Relaxed point defects in Ba3SnO4 (Pmn21)

Each is one defect in a periodic cell, named by the atoms that it adds and removes. Nearby atoms may have rearranged, and its site needn't be the most stable one. Unless it was free, the lattice is the bulk crystal's, which may come from another functional.

Li in place of one Sn atom (Ba24LiO32Sn7, charge -1), relaxed in r2SCAN:
64
Lattice="0 0 -11.1465 10.4525 0 -5.5732 0 -11.1224 -5.5732" pbc="T T T"
Ba 7.852 -9.797 -19.472
Li 9.946 -6.568 -19.095
O 10.413 -7.01 -17.3
O 5.294 -6.173 -16.91
Ba 10.424 -9.669 -16.768
Ba 10.4 -4.315 -16.801
O 2.438 -9.787 -16.658
Sn 5.395 -9.747 -16.719
Ba 7.871 -7.007 -16.741
O 7.648 -9.801 -16.643
O 7.657 -4.221 -16.628
O 5.277 -9.674 -14.68
O 5.293 -4.118 -14.659
O 0.011 -10.388 -14.163
O 2.894 -6.998 -13.966
Ba 5.383 -6.887 -13.967
O 10.414 -4.979 -14.047
Ba 5.106 -1.416 -13.982
Ba 7.844 -9.845 -13.903
Ba 2.655 -9.62 -13.945
Ba 2.539 -4.379 -13.936
Ba 7.926 -4.04 -13.892
O 7.582 -1.368 -13.861
Sn 10.223 -7.005 -13.828
O 8.044 -6.915 -13.789
O 10.444 -1.391 -11.949
O 10.413 -7.036 -11.735
Ba 10.44 -9.827 -11.277
O 5.294 -6.184 -11.317
O 5.227 -0.656 -11.303
Ba 2.591 -6.974 -11.18
Sn 5.409 -4.148 -11.154
O 2.44 -9.793 -11.078
O 7.667 -9.795 -11.075
Sn 5.41 -9.734 -11.15
O 2.412 -4.2 -11.062
O 7.636 -4.205 -11.075
Ba 10.4 -4.239 -11.06
Ba 2.627 -1.469 -11.15
Ba 7.875 -1.38 -11.133
Ba 7.868 -6.967 -11.008
O 5.272 -9.631 -9.115
O 5.25 -4.077 -9.111
O 0.011 -10.482 -8.53
O 10.377 -4.826 -8.515
Ba 2.651 -9.611 -8.379
Ba 5.328 -6.871 -8.428
Ba 5.104 -1.398 -8.389
Sn 0.227 -1.329 -8.4
O 7.984 -7.035 -8.305
O 2.816 -6.932 -8.328
Ba 2.583 -4.308 -8.346
Ba 7.906 -4.043 -8.324
O 7.575 -1.353 -8.276
O 2.391 -1.324 -8.303
O 10.449 -1.474 -6.378
O 5.231 -0.649 -5.7
Ba 2.678 -6.971 -5.579
Sn 5.438 -4.148 -5.556
Ba 2.596 -1.415 -5.561
O 2.413 -4.2 -5.508
Ba 7.87 -1.404 -5.536
Sn 0.233 -1.399 -2.842
O 2.405 -1.352 -2.726

Li in place of one Sn atom (Ba24LiO32Sn7, charge +1), loosely relaxed in r2SCAN:
64
Lattice="0 0 -11.1465 10.4525 0 -5.5732 0 -11.1224 -5.5732" pbc="T T T"
Ba 7.831 -9.807 -19.504
Ba 7.941 -7.002 -16.869
O 5.242 -6.213 -16.924
Sn 5.415 -9.715 -16.76
Ba 10.444 -9.709 -16.797
Ba 10.427 -4.226 -16.805
O 7.637 -9.806 -16.679
O 2.414 -9.79 -16.647
O 7.647 -4.269 -16.629
O 5.28 -9.621 -14.72
O 5.309 -4.175 -14.655
O 0.036 -10.382 -14.098
O 8.552 -7.243 -14.122
Ba 5.352 -6.927 -14.033
O 10.425 -4.811 -13.973
Ba 5.128 -1.374 -13.983
Ba 7.833 -9.889 -13.919
Ba 2.698 -9.689 -13.928
O 2.786 -6.975 -13.942
Ba 2.661 -4.246 -13.887
Ba 7.897 -3.969 -13.899
O 7.592 -1.393 -13.911
Sn 10.439 -6.762 -13.673
Li 0.321 -6.527 -13.416
O 10.415 -7.053 -11.695
O 0.077 -7.037 -11.624
O 5.325 -6.175 -11.489
O 5.227 -0.626 -11.337
Ba 10.405 -9.849 -11.221
Sn 5.4 -9.721 -11.179
Ba 2.682 -7 -11.2
Ba 2.63 -1.425 -11.153
O 2.464 -9.834 -11.082
O 7.642 -9.797 -11.097
O 7.655 -4.251 -11.091
Sn 5.431 -4.163 -11.139
Ba 7.881 -1.385 -11.146
Ba 7.817 -6.982 -10.978
O 2.441 -4.236 -11.036
Ba 10.422 -4.105 -10.939
O 5.235 -9.701 -9.138
O 5.231 -4.271 -9.093
O 0.03 -10.333 -8.513
O 1.929 -7.134 -8.458
Ba 5.147 -1.432 -8.466
Ba 5.141 -6.954 -8.352
O 7.566 -7.048 -8.397
Sn 0.211 -1.333 -8.413
Ba 2.666 -9.747 -8.345
Ba 2.611 -4.161 -8.336
Ba 7.9 -4.165 -8.323
O 2.409 -1.391 -8.327
O 7.607 -1.442 -8.347
O 0.013 -1.443 -6.389
O 10.448 -1.406 -6.405
O 5.244 -0.623 -5.852
Sn 5.437 -4.182 -5.559
Ba 2.654 -1.4 -5.587
Ba 7.837 -1.419 -5.608
O 2.422 -4.29 -5.545
Ba 2.638 -6.976 -5.433
Sn 0.207 -1.306 -2.86
O 0.038 -4.802 -2.823
O 2.394 -1.342 -2.749

Li in place of one Sn atom (Ba24LiO32Sn7, atomic moments summing to 0.8 μB), relaxed in r2SCAN:
64
Lattice="0 0 -11.1465 10.4525 0 -5.5732 0 -11.1224 -5.5732" pbc="T T T"
Ba 7.832 -9.763 -19.501
O 5.259 -6.206 -16.876
Ba 7.983 -6.983 -16.849
Ba 10.443 -4.27 -16.832
O 7.653 -9.779 -16.661
Sn 5.428 -9.71 -16.739
O 2.409 -9.772 -16.641
O 7.668 -4.252 -16.647
O 5.28 -9.62 -14.701
O 5.325 -4.122 -14.67
O 0.026 -10.38 -14.112
Ba 5.358 -6.903 -14.048
O 10.428 -4.914 -14.046
Ba 5.157 -1.37 -13.973
Ba 7.849 -9.829 -13.919
Ba 2.691 -9.667 -13.925
O 2.646 -6.96 -13.919
O 8.147 -7.005 -13.925
Ba 2.686 -4.236 -13.895
Ba 7.936 -4.04 -13.897
O 7.616 -1.361 -13.883
Sn 10.417 -6.904 -13.779
Li 0.554 -6.554 -13.478
O 0.113 -7.048 -11.683
O 10.407 -7.039 -11.734
O 5.296 -6.139 -11.494
O 5.241 -0.619 -11.31
Ba 10.409 -9.83 -11.231
Ba 0.003 -9.699 -11.235
Sn 5.401 -9.73 -11.162
Ba 2.694 -6.993 -11.156
O 2.468 -9.815 -11.065
O 7.646 -9.801 -11.086
O 7.652 -4.212 -11.075
Sn 5.425 -4.132 -11.138
Ba 2.636 -1.419 -11.142
Ba 7.894 -1.38 -11.137
Ba 7.808 -6.964 -11.035
O 2.449 -4.198 -11.047
Ba 10.427 -4.184 -10.976
O 5.23 -9.691 -9.122
O 5.23 -4.235 -9.094
O 0.018 -10.409 -8.536
O 7.569 -7.023 -8.375
Ba 5.16 -1.445 -8.434
Sn 0.216 -1.327 -8.4
Ba 2.64 -9.709 -8.343
O 2.207 -6.984 -8.32
Ba 5.125 -6.923 -8.323
Ba 2.567 -4.206 -8.338
Ba 7.926 -4.19 -8.336
O 7.613 -1.412 -8.314
O 2.408 -1.342 -8.316
O 0.021 -1.436 -6.375
O 5.243 -0.635 -5.802
Sn 5.458 -4.171 -5.57
Ba 2.646 -1.408 -5.574
Ba 7.854 -1.423 -5.591
Ba 2.612 -6.964 -5.472
O 2.436 -4.228 -5.523
O 0.075 -4.815 -2.865
Sn 0.214 -1.355 -2.845
O 2.404 -1.341 -2.734
O 0.008 -1.418 -0.811
